Relaxed structures from a DFT study of these cases:
- a 2-atom Pt cluster on bare β-Mo2N(001)
- a single Pt adatom on bare β-Mo2N(001)
- a 3-atom Pt cluster on bare β-Mo2N(001)
- a 4-atom Pt cluster on bare β-Mo2N(001)
- a 5-atom Pt cluster on bare β-Mo2N(001)
- a 6-atom Pt cluster on bare β-Mo2N(001)

They can include metastable forms and reference structures, such as a clean host or a free molecule. Learned potentials proposed many of the starting structures, and made any amorphous part.

A slab (Mo64N32Pt3, net moment 0.2 μB), relaxed in r2SCAN+rVV10 with the first 48 atoms held:
99
Lattice="12.0144 0 0 0 12.0144 0 0 0 24.9" pbc="T T F"
Mo 3.004 0 2
Mo 9.011 0 2
Mo 0 3.004 2
Mo 6.007 3.004 2
Mo 3.004 6.007 2
Mo 9.011 6.007 2
Mo 0 9.011 2
Mo 6.007 9.011 2
N 4.505 1.502 2.11
N 10.513 1.502 2.11
N 1.502 4.505 2.11
N 7.509 4.505 2.11
N 4.505 7.509 2.11
N 10.513 7.509 2.11
N 1.502 10.513 2.11
N 7.509 10.513 2.11
Mo 0 0 2.221
Mo 6.007 0 2.221
Mo 3.004 3.004 2.221
Mo 9.011 3.004 2.221
Mo 0 6.007 2.221
Mo 6.007 6.007 2.221
Mo 3.004 9.011 2.221
Mo 9.011 9.011 2.221
Mo 1.502 1.502 3.975
Mo 7.509 1.502 3.975
Mo 4.505 4.505 3.975
Mo 10.513 4.505 3.975
Mo 1.502 7.509 3.975
Mo 7.509 7.509 3.975
Mo 4.505 10.513 3.975
Mo 10.513 10.513 3.975
N 3.004 0 4.085
N 9.011 0 4.085
N 0 3.004 4.085
N 6.007 3.004 4.085
N 3.004 6.007 4.085
N 9.011 6.007 4.085
N 0 9.011 4.085
N 6.007 9.011 4.085
Mo 4.505 1.502 4.196
Mo 10.513 1.502 4.196
Mo 1.502 4.505 4.196
Mo 7.509 4.505 4.196
Mo 4.505 7.509 4.196
Mo 10.513 7.509 4.196
Mo 1.502 10.513 4.196
Mo 7.509 10.513 4.196
N 1.518 1.49 6.075
N 7.515 1.503 6.097
N 4.502 4.503 6.058
N 10.503 4.485 6.09
Mo 5.976 6.055 6.1
N 1.489 7.489 6.084
N 7.506 7.514 6.066
N 4.502 10.516 6.074
N 10.52 10.498 6.073
Mo 6.01 0.02 6.187
Mo 3.01 3.002 6.179
Mo 8.97 3.043 6.156
Mo 11.986 5.994 6.206
Mo 3.004 9.005 6.168
Mo 9.014 8.995 6.179
Mo 0.035 11.979 6.174
Mo 0.021 2.983 6.287
Mo 5.993 2.977 6.299
Mo 3 6.008 6.301
Mo 9.023 6.013 6.262
Mo 0.039 9.028 6.284
Mo 5.997 9.025 6.284
Mo 3.022 12.013 6.303
Mo 9.013 11.994 6.302
Mo 10.6 1.425 7.945
Mo 4.521 1.504 7.963
Mo 1.468 4.486 7.958
Mo 4.505 4.463 8.041
Mo 7.396 4.617 8.01
Mo 4.507 7.52 7.951
Mo 10.471 7.457 8.049
Mo 1.518 10.489 7.963
Mo 7.518 10.517 7.956
Mo 7.48 1.409 8.118
Mo 1.512 1.51 8.06
Mo 10.597 4.612 8.098
Mo 1.531 7.54 8.069
Mo 7.611 7.484 8.081
Mo 4.526 10.497 8.056
Mo 10.545 10.5 8.06
N 9.216 2.811 8.211
N 5.94 6.057 8.262
N 9.02 9.07 8.339
N 3.006 2.999 8.367
N 0.101 6.067 8.391
N 3.025 9.025 8.379
N 0.081 11.951 8.389
N 5.979 11.985 8.401
Pt 8.938 5.961 9.781
Pt 8.225 3.258 9.951
Pt 7.85 4.865 11.768

A slab (Mo64N32Pt3), relaxed in RPBE with the first 48 atoms held:
99
Lattice="12.0144 0 0 0 12.0144 0 0 0 24.9" pbc="T T F"
Mo 3.004 0 2
Mo 9.011 0 2
Mo 0 3.004 2
Mo 6.007 3.004 2
Mo 3.004 6.007 2
Mo 9.011 6.007 2
Mo 0 9.011 2
Mo 6.007 9.011 2
N 4.505 1.502 2.11
N 10.513 1.502 2.11
N 1.502 4.505 2.11
N 7.509 4.505 2.11
N 4.505 7.509 2.11
N 10.513 7.509 2.11
N 1.502 10.513 2.11
N 7.509 10.513 2.11
Mo 0 0 2.221
Mo 6.007 0 2.221
Mo 3.004 3.004 2.221
Mo 9.011 3.004 2.221
Mo 0 6.007 2.221
Mo 6.007 6.007 2.221
Mo 3.004 9.011 2.221
Mo 9.011 9.011 2.221
Mo 1.502 1.502 3.975
Mo 7.509 1.502 3.975
Mo 4.505 4.505 3.975
Mo 10.513 4.505 3.975
Mo 1.502 7.509 3.975
Mo 7.509 7.509 3.975
Mo 4.505 10.513 3.975
Mo 10.513 10.513 3.975
N 3.004 0 4.085
N 9.011 0 4.085
N 0 3.004 4.085
N 6.007 3.004 4.085
N 3.004 6.007 4.085
N 9.011 6.007 4.085
N 0 9.011 4.085
N 6.007 9.011 4.085
Mo 4.505 1.502 4.196
Mo 10.513 1.502 4.196
Mo 1.502 4.505 4.196
Mo 7.509 4.505 4.196
Mo 4.505 7.509 4.196
Mo 10.513 7.509 4.196
Mo 1.502 10.513 4.196
Mo 7.509 10.513 4.196
N 1.513 1.494 6.128
N 7.513 1.506 6.149
N 4.506 4.505 6.109
N 10.507 4.494 6.132
N 1.494 7.496 6.135
N 7.51 7.518 6.118
N 4.503 10.516 6.127
N 10.518 10.505 6.125
Mo 3.007 3 6.247
Mo 8.98 3.036 6.244
Mo 5.992 6.045 6.198
Mo 3.001 9.004 6.241
Mo 0.019 11.993 6.246
Mo 6.009 0.017 6.257
Mo 0.012 2.987 6.346
Mo 5.984 2.973 6.347
Mo 9.026 6.017 6.306
Mo 11.991 5.996 6.274
Mo 0.037 9.033 6.336
Mo 6 9.024 6.34
Mo 9.011 8.998 6.254
Mo 3.002 6.007 6.354
Mo 3.016 12.013 6.356
Mo 9.016 12.011 6.364
Mo 10.572 1.45 8.058
Mo 1.505 1.51 8.135
Mo 4.514 1.503 8.06
Mo 1.474 4.491 8.057
Mo 4.503 4.474 8.117
Mo 7.467 4.579 8.11
Mo 1.528 7.537 8.144
Mo 4.513 7.512 8.052
Mo 10.462 7.455 8.15
Mo 1.51 10.493 8.059
Mo 4.522 10.496 8.133
Mo 7.513 10.514 8.057
Mo 10.543 10.506 8.136
Mo 7.471 1.435 8.198
Mo 10.539 4.606 8.173
Mo 7.598 7.458 8.167
N 9.167 2.862 8.372
N 5.951 6.028 8.392
N 9.011 9.068 8.444
N 3.007 2.998 8.473
N 0.083 6.046 8.482
N 3.02 9.022 8.486
N 0.061 11.97 8.495
N 5.98 11.989 8.505
Pt 8.95 5.966 9.953
Pt 8.197 3.245 10.178
Pt 8.064 4.853 12.09

A slab (Mo64N32Pt4), relaxed in PBEsol with the first 48 atoms held:
100
Lattice="12.0144 0 0 0 12.0144 0 0 0 24.9" pbc="T T F"
Mo 3.004 0 2
Mo 9.011 0 2
Mo 0 3.004 2
Mo 6.007 3.004 2
Mo 3.004 6.007 2
Mo 9.011 6.007 2
Mo 0 9.011 2
Mo 6.007 9.011 2
N 4.505 1.502 2.11
N 10.513 1.502 2.11
N 1.502 4.505 2.11
N 7.509 4.505 2.11
N 4.505 7.509 2.11
N 10.513 7.509 2.11
N 1.502 10.513 2.11
N 7.509 10.513 2.11
Mo 0 0 2.221
Mo 6.007 0 2.221
Mo 3.004 3.004 2.221
Mo 9.011 3.004 2.221
Mo 0 6.007 2.221
Mo 6.007 6.007 2.221
Mo 3.004 9.011 2.221
Mo 9.011 9.011 2.221
Mo 1.502 1.502 3.975
Mo 7.509 1.502 3.975
Mo 4.505 4.505 3.975
Mo 10.513 4.505 3.975
Mo 1.502 7.509 3.975
Mo 7.509 7.509 3.975
Mo 4.505 10.513 3.975
Mo 10.513 10.513 3.975
N 3.004 0 4.085
N 9.011 0 4.085
N 0 3.004 4.085
N 6.007 3.004 4.085
N 3.004 6.007 4.085
N 9.011 6.007 4.085
N 0 9.011 4.085
N 6.007 9.011 4.085
Mo 4.505 1.502 4.196
Mo 10.513 1.502 4.196
Mo 1.502 4.505 4.196
Mo 7.509 4.505 4.196
Mo 4.505 7.509 4.196
Mo 10.513 7.509 4.196
Mo 1.502 10.513 4.196
Mo 7.509 10.513 4.196
Mo 9.014 3.019 5.943
N 1.502 1.499 6.072
N 7.513 1.508 6.077
N 4.497 4.515 6.075
N 10.504 4.518 6.066
N 1.499 7.504 6.056
N 7.495 7.516 6.051
Mo 3.008 9 6.141
N 4.507 10.511 6.058
N 10.519 10.506 6.069
Mo 3.004 3.003 6.163
Mo 5.992 2.999 6.226
Mo 0.043 3.059 6.224
Mo 5.969 6.028 6.168
Mo 12.005 5.996 6.177
Mo 9.039 6.055 6.242
Mo 9.014 9.017 6.154
Mo 0.042 11.971 6.169
Mo 6.013 12.012 6.167
Mo 8.97 11.969 6.208
Mo 3.02 6.03 6.263
Mo 0.007 9.008 6.264
Mo 5.979 8.981 6.261
Mo 2.983 11.991 6.26
Mo 10.531 1.466 7.997
Mo 4.573 1.585 8.019
N 9.008 3.03 7.955
Mo 1.449 4.435 8.026
Mo 7.491 4.488 7.97
Mo 1.512 7.517 8.026
Mo 4.5 7.513 7.962
Mo 7.523 7.47 8.023
Mo 10.496 7.503 7.956
Mo 1.52 10.505 7.961
Mo 4.479 10.494 8.027
Mo 7.596 10.573 8.017
Mo 7.381 1.365 8.082
Mo 1.381 1.574 8.072
Mo 4.605 4.453 8.079
Mo 10.614 4.558 8.077
Mo 10.442 10.616 8.071
N 3.002 3.005 8.267
N 0.04 6.077 8.337
N 5.982 6.064 8.317
N 3.004 8.993 8.327
N 9.02 8.972 8.283
N 0.07 11.939 8.302
N 5.92 11.918 8.315
Pt 9.023 0.155 9.756
Pt 6.258 3.023 9.769
Pt 11.765 2.97 9.778
Pt 9.019 2.867 10.033

A slab (Mo64N32Pt4), relaxed in PBEsol with the first 48 atoms held:
100
Lattice="12.0144 0 0 0 12.0144 0 0 0 24.9" pbc="T T F"
Mo 3.004 0 2
Mo 9.011 0 2
Mo 0 3.004 2
Mo 6.007 3.004 2
Mo 3.004 6.007 2
Mo 9.011 6.007 2
Mo 0 9.011 2
Mo 6.007 9.011 2
N 4.505 1.502 2.11
N 10.513 1.502 2.11
N 1.502 4.505 2.11
N 7.509 4.505 2.11
N 4.505 7.509 2.11
N 10.513 7.509 2.11
N 1.502 10.513 2.11
N 7.509 10.513 2.11
Mo 0 0 2.221
Mo 6.007 0 2.221
Mo 3.004 3.004 2.221
Mo 9.011 3.004 2.221
Mo 0 6.007 2.221
Mo 6.007 6.007 2.221
Mo 3.004 9.011 2.221
Mo 9.011 9.011 2.221
Mo 1.502 1.502 3.975
Mo 7.509 1.502 3.975
Mo 4.505 4.505 3.975
Mo 10.513 4.505 3.975
Mo 1.502 7.509 3.975
Mo 7.509 7.509 3.975
Mo 4.505 10.513 3.975
Mo 10.513 10.513 3.975
N 3.004 0 4.085
N 9.011 0 4.085
N 0 3.004 4.085
N 6.007 3.004 4.085
N 3.004 6.007 4.085
N 9.011 6.007 4.085
N 0 9.011 4.085
N 6.007 9.011 4.085
Mo 4.505 1.502 4.196
Mo 10.513 1.502 4.196
Mo 1.502 4.505 4.196
Mo 7.509 4.505 4.196
Mo 4.505 7.509 4.196
Mo 10.513 7.509 4.196
Mo 1.502 10.513 4.196
Mo 7.509 10.513 4.196
Mo 0.001 -0.001 6.13
Mo 6.013 0.012 6.149
N 1.509 1.51 6.053
N 7.506 1.504 6.054
Mo 9.044 2.971 6.1
N 4.508 4.523 6.092
N 10.51 4.508 6.054
Mo 12.002 6.001 6.149
N 1.484 7.524 6.051
N 7.491 7.506 6.091
Mo 2.947 9.067 6.149
N 4.49 10.531 6.051
N 10.505 10.505 6.053
Mo 0.01 2.993 6.247
Mo 3.021 3.015 6.163
Mo 2.958 6.009 6.249
Mo 6.049 5.966 6.175
Mo 0.015 9.05 6.243
Mo 8.999 8.994 6.163
Mo 6.005 9.057 6.249
Mo 2.964 12 6.243
Mo 9.022 12.004 6.246
Mo 5.992 3.003 6.253
Mo 9.012 6.023 6.253
Mo 10.554 1.461 7.935
Mo 1.527 4.528 7.941
Mo 4.378 7.637 7.907
Mo 1.474 10.541 7.949
Mo 7.487 10.488 7.94
Mo 1.489 1.496 8.022
Mo 4.518 1.535 8.011
Mo 1.485 7.532 8.02
Mo 10.479 7.496 8.011
Mo 4.482 10.529 8.02
Mo 10.519 10.526 8.022
Mo 7.422 1.475 8.052
Mo 4.414 4.412 8.091
Mo 10.539 4.593 8.052
Mo 7.601 7.6 8.09
N 9.158 2.856 8.19
Mo 7.734 4.28 8.201
N 5.718 6.3 8.157
N 2.92 2.963 8.325
N 0.053 6.022 8.286
N 9.052 9.095 8.325
N 0.014 12.001 8.324
N 5.992 11.961 8.285
N 2.9 9.114 8.352
Pt 5.944 2.935 9.725
Pt 9.078 6.07 9.725
Pt 6.337 5.674 9.912
Pt 8.028 3.986 10.848

A slab (Mo64N32Pt4), relaxed in PBEsol with the first 48 atoms held:
100
Lattice="12.0144 0 0 0 12.0144 0 0 0 24.9" pbc="T T F"
Mo 3.004 0 2
Mo 9.011 0 2
Mo 0 3.004 2
Mo 6.007 3.004 2
Mo 3.004 6.007 2
Mo 9.011 6.007 2
Mo 0 9.011 2
Mo 6.007 9.011 2
N 4.505 1.502 2.11
N 10.513 1.502 2.11
N 1.502 4.505 2.11
N 7.509 4.505 2.11
N 4.505 7.509 2.11
N 10.513 7.509 2.11
N 1.502 10.513 2.11
N 7.509 10.513 2.11
Mo 0 0 2.221
Mo 6.007 0 2.221
Mo 3.004 3.004 2.221
Mo 9.011 3.004 2.221
Mo 0 6.007 2.221
Mo 6.007 6.007 2.221
Mo 3.004 9.011 2.221
Mo 9.011 9.011 2.221
Mo 1.502 1.502 3.975
Mo 7.509 1.502 3.975
Mo 4.505 4.505 3.975
Mo 10.513 4.505 3.975
Mo 1.502 7.509 3.975
Mo 7.509 7.509 3.975
Mo 4.505 10.513 3.975
Mo 10.513 10.513 3.975
N 3.004 0 4.085
N 9.011 0 4.085
N 0 3.004 4.085
N 6.007 3.004 4.085
N 3.004 6.007 4.085
N 9.011 6.007 4.085
N 0 9.011 4.085
N 6.007 9.011 4.085
Mo 4.505 1.502 4.196
Mo 10.513 1.502 4.196
Mo 1.502 4.505 4.196
Mo 7.509 4.505 4.196
Mo 4.505 7.509 4.196
Mo 10.513 7.509 4.196
Mo 1.502 10.513 4.196
Mo 7.509 10.513 4.196
N 7.508 1.5 6.045
Mo 3.017 3.014 6.038
N 4.522 4.522 6.041
N 1.499 7.508 6.045
N 1.511 1.511 6.14
Mo 9.012 3.016 6.134
N 10.514 4.509 6.061
N 7.512 7.512 6.051
Mo 3.016 9.012 6.133
Mo 9.005 9.007 6.133
N 4.509 10.513 6.06
N 10.509 10.509 6.052
Mo 6.044 3.043 6.245
Mo 3.044 6.045 6.244
Mo 6.005 6.005 6.163
Mo 11.985 6.015 6.158
Mo 11.977 8.963 6.247
Mo 6.015 11.985 6.157
Mo 8.963 11.977 6.248
Mo 11.998 11.998 6.151
Mo 3 0.013 6.256
Mo 0.014 3 6.256
Mo 9.01 6.022 6.254
Mo 6.022 9.011 6.254
Mo 7.534 4.521 7.936
Mo 4.521 7.533 7.936
Mo 10.515 7.51 7.943
Mo 7.509 10.517 7.944
Mo 4.514 1.5 7.983
Mo 7.454 1.521 8.012
Mo 10.496 1.57 7.986
N 3.209 3.22 8.048
Mo 1.499 4.517 7.979
Mo 4.634 4.634 8.033
Mo 1.519 7.454 8.011
Mo 7.536 7.536 8.019
Mo 10.45 10.449 8.015
Mo 1.569 10.494 7.986
Mo 10.591 4.485 8.07
Mo 4.485 10.591 8.069
Mo 1.232 1.23 8.165
N 8.957 3.027 8.252
N 11.99 6.06 8.311
N 3.027 8.956 8.251
N 8.989 8.991 8.333
N 11.847 11.847 8.288
N 6.058 11.993 8.31
N 6.1 6.1 8.356
Pt 11.97 2.948 9.714
Pt 2.947 11.963 9.715
Pt 2.692 2.679 9.88
Pt 1.152 1.151 11.146

A slab (Mo64N32Pt4), relaxed in PBEsol with the first 48 atoms held:
100
Lattice="12.0144 0 0 0 12.0144 0 0 0 24.9" pbc="T T F"
Mo 3.004 0 2
Mo 9.011 0 2
Mo 0 3.004 2
Mo 6.007 3.004 2
Mo 3.004 6.007 2
Mo 9.011 6.007 2
Mo 0 9.011 2
Mo 6.007 9.011 2
N 4.505 1.502 2.11
N 10.513 1.502 2.11
N 1.502 4.505 2.11
N 7.509 4.505 2.11
N 4.505 7.509 2.11
N 10.513 7.509 2.11
N 1.502 10.513 2.11
N 7.509 10.513 2.11
Mo 0 0 2.221
Mo 6.007 0 2.221
Mo 3.004 3.004 2.221
Mo 9.011 3.004 2.221
Mo 0 6.007 2.221
Mo 6.007 6.007 2.221
Mo 3.004 9.011 2.221
Mo 9.011 9.011 2.221
Mo 1.502 1.502 3.975
Mo 7.509 1.502 3.975
Mo 4.505 4.505 3.975
Mo 10.513 4.505 3.975
Mo 1.502 7.509 3.975
Mo 7.509 7.509 3.975
Mo 4.505 10.513 3.975
Mo 10.513 10.513 3.975
N 3.004 0 4.085
N 9.011 0 4.085
N 0 3.004 4.085
N 6.007 3.004 4.085
N 3.004 6.007 4.085
N 9.011 6.007 4.085
N 0 9.011 4.085
N 6.007 9.011 4.085
Mo 4.505 1.502 4.196
Mo 10.513 1.502 4.196
Mo 1.502 4.505 4.196
Mo 7.509 4.505 4.196
Mo 4.505 7.509 4.196
Mo 10.513 7.509 4.196
Mo 1.502 10.513 4.196
Mo 7.509 10.513 4.196
Mo 6.014 0.013 5.947
N 1.496 1.511 6.074
N 7.499 1.517 6.062
N 4.489 4.513 6.05
N 10.512 4.5 6.056
Mo 0.002 6 6.138
Mo 6.006 6.013 6.142
N 1.503 7.508 6.057
N 7.516 7.501 6.066
N 4.512 10.52 6.084
N 10.512 10.51 6.072
Mo 0.002 0 6.156
Mo 9.044 0.048 6.224
Mo 2.969 3.021 6.171
Mo 9.002 2.991 6.176
Mo 6.034 3.051 6.242
Mo 3.007 9.011 6.164
Mo 5.972 8.97 6.21
Mo 9.045 8.972 6.168
Mo 2.988 12.007 6.23
Mo 0.014 3.024 6.265
Mo 2.977 5.979 6.259
Mo 9.023 6.006 6.265
Mo 11.994 8.991 6.262
Mo 7.492 4.501 7.945
N 6.004 0.06 7.96
Mo 10.463 1.433 8.014
Mo 4.483 1.489 7.961
Mo 1.498 4.514 7.956
Mo 4.516 4.465 8.018
Mo 10.526 4.514 8.023
Mo 1.482 7.489 8.022
Mo 10.53 7.504 7.956
Mo 4.594 7.566 8.006
Mo 7.52 10.489 8.015
Mo 1.574 10.601 8.009
Mo 1.596 1.453 8.076
Mo 7.618 1.557 8.07
Mo 7.452 7.613 8.067
Mo 4.378 10.371 8.089
Mo 10.384 10.586 8.069
N 12.012 0.001 8.261
N 2.973 3.062 8.323
N 9.054 3.077 8.338
N 0.002 5.994 8.328
N 6.019 5.968 8.27
N 2.918 8.917 8.313
N 9.079 8.941 8.307
Pt 3.264 0.018 9.767
Pt 6.013 9.107 9.752
Pt 8.759 11.986 9.781
Pt 6.017 11.78 10.048

A slab (Mo64N32Pt4), relaxed in PBEsol with the first 48 atoms held:
100
Lattice="12.0144 0 0 0 12.0144 0 0 0 24.9" pbc="T T F"
Mo 3.004 0 2
Mo 9.011 0 2
Mo 0 3.004 2
Mo 6.007 3.004 2
Mo 3.004 6.007 2
Mo 9.011 6.007 2
Mo 0 9.011 2
Mo 6.007 9.011 2
N 4.505 1.502 2.11
N 10.513 1.502 2.11
N 1.502 4.505 2.11
N 7.509 4.505 2.11
N 4.505 7.509 2.11
N 10.513 7.509 2.11
N 1.502 10.513 2.11
N 7.509 10.513 2.11
Mo 0 0 2.221
Mo 6.007 0 2.221
Mo 3.004 3.004 2.221
Mo 9.011 3.004 2.221
Mo 0 6.007 2.221
Mo 6.007 6.007 2.221
Mo 3.004 9.011 2.221
Mo 9.011 9.011 2.221
Mo 1.502 1.502 3.975
Mo 7.509 1.502 3.975
Mo 4.505 4.505 3.975
Mo 10.513 4.505 3.975
Mo 1.502 7.509 3.975
Mo 7.509 7.509 3.975
Mo 4.505 10.513 3.975
Mo 10.513 10.513 3.975
N 3.004 0 4.085
N 9.011 0 4.085
N 0 3.004 4.085
N 6.007 3.004 4.085
N 3.004 6.007 4.085
N 9.011 6.007 4.085
N 0 9.011 4.085
N 6.007 9.011 4.085
Mo 4.505 1.502 4.196
Mo 10.513 1.502 4.196
Mo 1.502 4.505 4.196
Mo 7.509 4.505 4.196
Mo 4.505 7.509 4.196
Mo 10.513 7.509 4.196
Mo 1.502 10.513 4.196
Mo 7.509 10.513 4.196
N 7.509 1.5 6.049
Mo 3.016 3.013 6.029
N 4.52 4.519 6.045
N 1.5 7.509 6.049
N 1.509 1.509 6.141
Mo 9.014 3.014 6.137
N 10.515 4.509 6.062
N 7.509 7.509 6.054
Mo 3.014 9.014 6.136
Mo 9.005 9.007 6.133
N 4.51 10.514 6.061
N 10.508 10.508 6.055
Mo 6.044 3.043 6.246
Mo 3.044 6.044 6.245
Mo 6.001 6.001 6.166
Mo 11.982 6.016 6.162
Mo 11.981 8.964 6.246
Mo 6.016 11.982 6.161
Mo 8.964 11.981 6.247
Mo 12.002 12.002 6.158
Mo 2.998 0.012 6.261
Mo 0.011 2.996 6.261
Mo 9.011 6.026 6.254
Mo 6.026 9.011 6.254
Mo 7.533 4.519 7.932
Mo 4.519 7.532 7.932
Mo 10.518 7.508 7.94
Mo 7.506 10.519 7.94
Mo 4.513 1.5 7.975
Mo 7.451 1.527 8.014
Mo 10.504 1.575 7.98
N 3.2 3.213 8.045
Mo 1.5 4.516 7.972
Mo 4.636 4.635 8.037
Mo 1.525 7.451 8.014
Mo 7.536 7.536 8.019
Mo 10.45 10.45 8.016
Mo 1.574 10.503 7.98
Mo 10.587 4.491 8.072
Mo 4.491 10.587 8.071
Mo 1.229 1.227 8.181
N 8.955 3.026 8.258
N 11.991 6.06 8.318
N 3.026 8.955 8.256
N 8.989 8.991 8.336
N 11.845 11.845 8.301
N 6.057 11.995 8.317
N 6.1 6.1 8.364
Pt 11.97 2.976 9.717
Pt 2.975 11.962 9.719
Pt 2.694 2.681 9.885
Pt 1.127 1.126 11.095

A slab (Mo64N32Pt4), relaxed in PBEsol with the first 48 atoms held:
100
Lattice="12.0144 0 0 0 12.0144 0 0 0 24.9" pbc="T T F"
Mo 3.004 0 2
Mo 9.011 0 2
Mo 0 3.004 2
Mo 6.007 3.004 2
Mo 3.004 6.007 2
Mo 9.011 6.007 2
Mo 0 9.011 2
Mo 6.007 9.011 2
N 4.505 1.502 2.11
N 10.513 1.502 2.11
N 1.502 4.505 2.11
N 7.509 4.505 2.11
N 4.505 7.509 2.11
N 10.513 7.509 2.11
N 1.502 10.513 2.11
N 7.509 10.513 2.11
Mo 0 0 2.221
Mo 6.007 0 2.221
Mo 3.004 3.004 2.221
Mo 9.011 3.004 2.221
Mo 0 6.007 2.221
Mo 6.007 6.007 2.221
Mo 3.004 9.011 2.221
Mo 9.011 9.011 2.221
Mo 1.502 1.502 3.975
Mo 7.509 1.502 3.975
Mo 4.505 4.505 3.975
Mo 10.513 4.505 3.975
Mo 1.502 7.509 3.975
Mo 7.509 7.509 3.975
Mo 4.505 10.513 3.975
Mo 10.513 10.513 3.975
N 3.004 0 4.085
N 9.011 0 4.085
N 0 3.004 4.085
N 6.007 3.004 4.085
N 3.004 6.007 4.085
N 9.011 6.007 4.085
N 0 9.011 4.085
N 6.007 9.011 4.085
Mo 4.505 1.502 4.196
Mo 10.513 1.502 4.196
Mo 1.502 4.505 4.196
Mo 7.509 4.505 4.196
Mo 4.505 7.509 4.196
Mo 10.513 7.509 4.196
Mo 1.502 10.513 4.196
Mo 7.509 10.513 4.196
Mo 5.984 0.01 6.118
N 1.494 1.511 6.06
N 7.504 1.502 6.079
N 4.507 4.514 6.062
N 10.521 4.498 6.06
N 1.51 7.511 6.062
N 7.515 7.501 6.055
Mo 9.022 8.986 6.116
N 4.498 10.519 6.056
N 10.513 10.507 6.079
Mo 12.006 0.006 6.168
Mo 2.997 3.023 6.151
Mo 9.016 2.995 6.168
Mo 0.019 6.001 6.151
Mo 6.016 6.018 6.177
Mo 3.014 9.02 6.177
Mo 5.962 8.966 6.209
Mo 2.981 0.005 6.255
Mo 9.048 0.037 6.266
Mo 6.008 3.013 6.277
Mo 12.005 2.994 6.272
Mo 2.974 5.978 6.256
Mo 9.015 5.984 6.255
Mo 0.009 9.013 6.277
Mo 7.469 10.467 7.799
Mo 4.447 1.538 7.939
Mo 1.502 4.506 7.94
Mo 7.507 4.517 7.944
Mo 10.547 7.452 7.939
Mo 1.514 10.511 7.944
Mo 1.508 1.493 8.027
Mo 10.503 1.492 7.95
Mo 4.475 4.506 8.034
Mo 10.504 4.512 8.027
Mo 1.502 7.479 8.034
Mo 4.571 7.574 8.047
Mo 7.56 1.585 8.08
Mo 7.427 7.52 8.056
Mo 4.515 10.43 8.056
Mo 10.595 10.564 8.08
N 5.852 0.135 8.242
N 9.144 8.857 8.242
N 0.025 0.029 8.349
N 2.958 3.036 8.339
N 9.04 3.029 8.349
N 5.988 5.943 8.318
N 0.031 5.963 8.338
N 2.939 8.991 8.319
Pt 6.078 9.082 9.771
Pt 8.8 9.873 9.965
Pt 6.869 11.803 9.962
Pt 7.195 10.201 11.891

A slab (Mo64N32Pt4), relaxed in PBEsol with the first 48 atoms held:
100
Lattice="12.0144 0 0 0 12.0144 0 0 0 24.9" pbc="T T F"
Mo 3.004 0 2
Mo 9.011 0 2
Mo 0 3.004 2
Mo 6.007 3.004 2
Mo 3.004 6.007 2
Mo 9.011 6.007 2
Mo 0 9.011 2
Mo 6.007 9.011 2
N 4.505 1.502 2.11
N 10.513 1.502 2.11
N 1.502 4.505 2.11
N 7.509 4.505 2.11
N 4.505 7.509 2.11
N 10.513 7.509 2.11
N 1.502 10.513 2.11
N 7.509 10.513 2.11
Mo 0 0 2.221
Mo 6.007 0 2.221
Mo 3.004 3.004 2.221
Mo 9.011 3.004 2.221
Mo 0 6.007 2.221
Mo 6.007 6.007 2.221
Mo 3.004 9.011 2.221
Mo 9.011 9.011 2.221
Mo 1.502 1.502 3.975
Mo 7.509 1.502 3.975
Mo 4.505 4.505 3.975
Mo 10.513 4.505 3.975
Mo 1.502 7.509 3.975
Mo 7.509 7.509 3.975
Mo 4.505 10.513 3.975
Mo 10.513 10.513 3.975
N 3.004 0 4.085
N 9.011 0 4.085
N 0 3.004 4.085
N 6.007 3.004 4.085
N 3.004 6.007 4.085
N 9.011 6.007 4.085
N 0 9.011 4.085
N 6.007 9.011 4.085
Mo 4.505 1.502 4.196
Mo 10.513 1.502 4.196
Mo 1.502 4.505 4.196
Mo 7.509 4.505 4.196
Mo 4.505 7.509 4.196
Mo 10.513 7.509 4.196
Mo 1.502 10.513 4.196
Mo 7.509 10.513 4.196
N 7.525 7.511 6.05
Mo 9.039 9.035 5.97
N 1.489 1.501 6.065
N 7.502 1.504 6.056
Mo 2.984 3.003 6.133
N 4.513 4.511 6.055
N 10.509 4.497 6.058
Mo 0.011 6.002 6.148
N 1.508 7.5 6.062
N 4.502 10.51 6.083
N 10.525 10.516 6.064
Mo 5.985 0.005 6.166
Mo 9.007 3.001 6.154
Mo 6.019 6.013 6.24
Mo 3.02 9.017 6.186
Mo 6.011 9.002 6.225
Mo 11.997 12.012 6.176
Mo 9.041 0.039 6.26
Mo 5.994 3.001 6.27
Mo 11.993 2.992 6.274
Mo 2.974 5.965 6.26
Mo 9.01 5.996 6.261
Mo 0.011 9.004 6.277
Mo 2.982 12.005 6.265
Mo 4.481 1.472 7.932
Mo 10.494 1.507 7.947
Mo 1.474 4.503 7.933
Mo 10.515 7.519 7.935
Mo 1.525 10.508 7.949
Mo 7.447 10.525 7.94
Mo 1.488 1.465 8.033
Mo 7.52 1.532 8.024
Mo 4.385 4.401 8.032
Mo 7.487 4.529 7.993
Mo 10.5 4.52 8.026
Mo 1.529 7.475 8.031
Mo 4.554 7.548 8.006
N 9.051 9.129 8.038
Mo 7.591 7.651 8.066
Mo 4.594 10.409 8.101
Mo 10.579 10.585 8.058
N 5.985 0.069 8.3
N 2.924 2.946 8.324
N 9.024 3.014 8.321
N 12.011 6.008 8.316
N 2.961 9.018 8.323
N 0.019 0.028 8.366
N 5.791 5.8 8.368
Pt 6.152 9 9.81
Pt 6.822 6.279 10.028
Pt 9.085 8.698 10.026
Pt 7.543 7.882 11.799
